Computed properties of Zr2PtAl3 (Cmmm)

Zr2PtAl3 was modelled from Ti2PtAl3 (Cmmm; itself a constructed crystal) by replacing Ti by Zr.

We optimised the atoms and lattice with plane-wave r2SCAN in our DFT code, keeping the symmetry. For comparison we relaxed it with the hybrid HSE06 (our DFT code), PBEsol (our DFT code) and the machine-learned potential PET-OMat-S.

Computing times, on virtual CPUs of a shared AMD EPYC server
Method | k-points | One run
r2SCAN (our DFT code) | 10×10×9 | 55 s on 1 CPU
PBEsol (our DFT code) | 10×10×9 | 56 s on 1 CPU
r2SCAN+SOC (our DFT code) | 10×10×9 | 65 s on 2 CPUs
TM (VASP) | 10×10×9 | not given
HSE06 (our DFT code) | 8×8×7 | 49 s on 4 CPUs
PET-OMat-S | n/a | under 1 s on 1 CPU
One run is the wall time to compute the 6-atom cell from scratch, at fixed geometry with those k-points, plus any analysis of its bands, orbitals and charges, which differs between methods.

HSE06 tends to make a metal's bands too wide and its moments too large, so a GGA is often nearer to measurement. The density of states is a broadened average over interpolated bands, and can be 20% or more from the value at the Fermi level itself.

Formation energy (eV/atom): r2SCAN gives −0.716, HSE06 gives −0.757, PBEsol gives −0.677, PET-OMat-S gives −0.673
Volume per atom (Å³): r2SCAN gives 17.58, HSE06 gives 17.51, PBEsol gives 17.26, PET-OMat-S gives 17.72
Bulk modulus (GPa): HSE06 gives 131, PBEsol gives 131, PET-OMat-S gives 121
Density of states at E_F (states/eV per atom): r2SCAN gives 0.55, HSE06 gives 0.42, PBEsol gives 0.61
Shear modulus (GPa): HSE06 gives 74, PBEsol gives 68, PET-OMat-S gives 62
Debye temperature from elasticity (K): HSE06 gives 408, PBEsol gives 389, PET-OMat-S gives 376
Highest phonon at Γ (cm⁻¹): r2SCAN gives 320, HSE06 gives 319, PBEsol gives 319, PET-OMat-S gives 312

It has no band gap in r2SCAN, and the states at the Fermi level are mainly Zr d and Al p. It has none in HSE06 either. The force field EAM has no result, as it relaxes the crystal to another structure.

At 0 K, r2SCAN finds no imaginary vibration at the zone centre.

The crystal is orthorhombic (Cmmm). Its primitive cell in extended XYZ format, in Å:
6
Lattice="2.0252 -6.297 0 2.0252 6.297 0 0 0 4.1354" pbc="T T T"
Al 0 0 0
Al 2.025 -4.34 2.068
Al 2.025 4.34 2.068
Zr 2.025 -2.017 0
Zr 2.025 2.017 0
Pt 2.025 0 2.068